Relaxed structures: Im-3m Mo(100) on Fm-3m PbS(100)

9 cells of Mo(100) on 5 of PbS(100), with [010] along [01-3]; the film is strained by −0.5% and −0.5% in the plane and +0.4% along its normal. The learned potential PET-MAD placed the film on the substrate, for up to three pairs of terminations. DFT then relaxed up to 6 Å on each side of the interface, with the rest of the substrate held and the rest of the film rigid, and the same atoms of each slab alone.

The interface (Mo72Pb40S40), relaxed in r2SCAN+rVV10:
152
Lattice="4.2033 8.4066 0 -8.4066 4.2033 0 0 0 48" pbc="T T F"
Pb -2.097 2.104 6.907
Pb -6.3 6.307 6.907
Pb -2.097 6.307 6.907
Pb 2.106 6.307 6.907
Pb -2.097 10.511 6.907
S -8.4 4.211 6.954
S -4.197 4.211 6.954
S 0.006 4.211 6.954
S -4.197 8.414 6.954
S 0.006 8.414 6.954
S -2.096 2.099 9.685
Pb -4.201 4.201 9.728
Pb 0.003 4.201 9.728
S -6.3 6.302 9.685
S -2.096 6.302 9.685
S 2.107 6.302 9.685
Pb -4.201 8.404 9.728
Pb 0.003 8.404 9.728
S -2.096 10.505 9.685
Pb -4.201 12.607 9.728
S 0 0 12.838
Pb -2.102 2.102 12.838
S -4.203 4.203 12.838
S 0 4.203 12.838
Pb -6.305 6.305 12.838
Pb -2.102 6.305 12.838
Pb 2.102 6.305 12.838
S -4.203 8.407 12.838
S 0 8.407 12.838
Pb -2.102 10.508 12.838
Pb 0 0 15.81
S -2.102 2.102 15.81
Pb -4.203 4.203 15.81
Pb 0 4.203 15.81
S -6.305 6.305 15.81
S -2.102 6.305 15.81
S 2.102 6.305 15.81
Pb -4.203 8.407 15.81
Pb 0 8.407 15.81
S -2.102 10.508 15.81
S 0 0 18.782
Pb -2.102 2.102 18.782
S -4.203 4.203 18.782
S 0 4.203 18.782
Pb -6.305 6.305 18.782
Pb -2.102 6.305 18.782
Pb 2.102 6.305 18.782
S -4.203 8.407 18.782
S 0 8.407 18.782
Pb -2.102 10.508 18.782
Pb 0 0 21.754
S -2.102 2.102 21.754
Pb -4.203 4.203 21.754
Pb 0 4.203 21.754
S -6.305 6.305 21.754
S -2.102 6.305 21.754
S 2.102 6.305 21.754
Pb -4.203 8.407 21.754
Pb 0 8.407 21.754
S -2.102 10.508 21.754
Pb -2.007 1.998 24.535
S -8.39 4.202 24.637
S -4.228 4.201 24.614
S 0.011 4.223 24.593
Pb -6.297 6.273 24.636
Pb -2.164 6.272 24.554
S -4.205 8.404 24.639
S 0.014 8.415 24.595
Pb -2.105 10.448 24.647
Pb 2.087 6.264 24.656
Pb -3.19 2.716 27.553
Pb -1.195 6.294 27.71
Pb -6.434 6.53 27.891
Pb 1.974 5.691 28.182
Pb -2.203 11.56 28.168
S -0.616 3.53 28.339
S -3.838 5.335 28.338
S -0.088 8.697 28.376
S -3.59 8.587 29.192
S 3.364 8.677 29.176
Mo -4.317 10.732 30.167
Mo -1.48 2.367 30.274
Mo -4.284 3.835 30.256
Mo -0.145 5.024 30.263
Mo -7.161 5.124 30.337
Mo -2.941 6.489 30.269
Mo -5.679 7.922 30.333
Mo 1.243 7.958 30.253
Mo -1.461 9.308 30.26
Mo 1.968 5.813 31.723
Mo -0.815 7.219 31.75
Mo -2.194 11.435 31.723
Mo 0.581 3.009 31.789
Mo -2.216 4.424 31.788
Mo -5.015 5.832 31.788
Mo -3.599 8.632 31.784
Mo 3.369 8.618 31.78
Mo 0.592 10.038 31.754
Mo -4.316 10.728 33.349
Mo -1.522 2.327 33.372
Mo -4.319 3.726 33.371
Mo -7.119 5.125 33.378
Mo -0.11 5.119 33.369
Mo -2.908 6.516 33.368
Mo -5.715 7.925 33.378
Mo 1.288 7.919 33.363
Mo -1.514 9.333 33.364
Mo 0.586 3.02 34.911
Mo -2.215 4.422 34.917
Mo -5.016 5.823 34.911
Mo 1.989 5.824 34.887
Mo -0.811 7.227 34.896
Mo -3.615 8.628 34.885
Mo 3.389 8.621 34.884
Mo 0.585 10.023 34.897
Mo -2.215 11.425 34.888
Mo -1.514 2.32 36.509
Mo -4.317 3.721 36.509
Mo -7.119 5.122 36.509
Mo -0.113 5.122 36.509
Mo -2.916 6.523 36.509
Mo -5.718 7.924 36.509
Mo 1.288 7.924 36.509
Mo -1.514 9.325 36.509
Mo -4.317 10.726 36.509
Mo 0.589 3.022 38.049
Mo -2.213 4.423 38.049
Mo -5.016 5.824 38.049
Mo 1.99 5.824 38.049
Mo -0.812 7.225 38.049
Mo -3.614 8.626 38.049
Mo 3.391 8.626 38.049
Mo 0.589 10.027 38.049
Mo -2.213 11.429 38.049
Mo -1.511 2.32 39.713
Mo -4.314 3.721 39.713
Mo -7.116 5.122 39.713
Mo -0.11 5.122 39.713
Mo -2.912 6.524 39.713
Mo -5.715 7.925 39.713
Mo 1.291 7.925 39.713
Mo -1.511 9.326 39.713
Mo -4.314 10.727 39.713
Mo 0.598 3.024 41.08
Mo -2.204 4.425 41.08
Mo -5.006 5.826 41.08
Mo 1.999 5.826 41.08
Mo -0.803 7.227 41.08
Mo -3.605 8.628 41.08
Mo 3.4 8.628 41.08
Mo 0.598 10.029 41.08
Mo -2.204 11.43 41.08

The strained slab of Im-3m Mo(100) alone (Mo72), relaxed in r2SCAN+rVV10:
72
Lattice="4.2033 8.4066 0 -8.4066 4.2033 0 0 0 24" pbc="T T F"
Mo -1.721 2.246 6.65
Mo -4.114 3.784 6.65
Mo -7.12 5.115 6.694
Mo -0.114 5.115 6.694
Mo -3.123 6.45 6.65
Mo -5.515 7.988 6.65
Mo 1.491 7.988 6.65
Mo -1.515 9.318 6.694
Mo -4.524 10.653 6.65
Mo 0.585 3.014 8.025
Mo -0.816 7.218 8.025
Mo -2.217 11.421 8.025
Mo -2.192 4.424 8.084
Mo -5.044 5.808 8.084
Mo 1.961 5.808 8.084
Mo -3.593 8.627 8.084
Mo 3.412 8.627 8.084
Mo 0.56 10.012 8.084
Mo -1.509 2.317 9.686
Mo -4.326 3.713 9.686
Mo -7.121 5.116 9.716
Mo -0.115 5.116 9.716
Mo -2.91 6.52 9.686
Mo -5.727 7.916 9.686
Mo 1.278 7.916 9.686
Mo -1.517 9.32 9.716
Mo -4.311 10.723 9.686
Mo 0.585 3.014 11.217
Mo -2.217 4.416 11.232
Mo -5.02 5.817 11.232
Mo 1.986 5.817 11.232
Mo -0.816 7.218 11.216
Mo -3.619 8.619 11.232
Mo 3.387 8.619 11.232
Mo 0.585 10.02 11.232
Mo -2.218 11.421 11.216
Mo -1.517 2.314 12.827
Mo -4.319 3.715 12.827
Mo -7.122 5.116 12.827
Mo -0.116 5.116 12.827
Mo -2.918 6.517 12.827
Mo -5.721 7.918 12.827
Mo 1.285 7.918 12.827
Mo -1.517 9.319 12.827
Mo -4.319 10.721 12.827
Mo 0.586 3.016 14.368
Mo -2.216 4.417 14.368
Mo -5.018 5.818 14.368
Mo 1.987 5.818 14.368
Mo -0.815 7.219 14.368
Mo -3.617 8.62 14.368
Mo 3.388 8.62 14.368
Mo 0.586 10.022 14.368
Mo -2.216 11.423 14.368
Mo -1.514 2.314 16.032
Mo -4.316 3.715 16.032
Mo -7.119 5.116 16.032
Mo -0.113 5.117 16.032
Mo -2.915 6.518 16.032
Mo -5.717 7.919 16.032
Mo 1.288 7.919 16.032
Mo -1.514 9.32 16.032
Mo -4.316 10.721 16.032
Mo 0.595 3.018 17.398
Mo -2.207 4.419 17.398
Mo -5.009 5.82 17.398
Mo 1.997 5.82 17.398
Mo -0.806 7.221 17.398
Mo -3.608 8.622 17.398
Mo 3.398 8.622 17.398
Mo 0.595 10.023 17.398
Mo -2.207 11.425 17.398
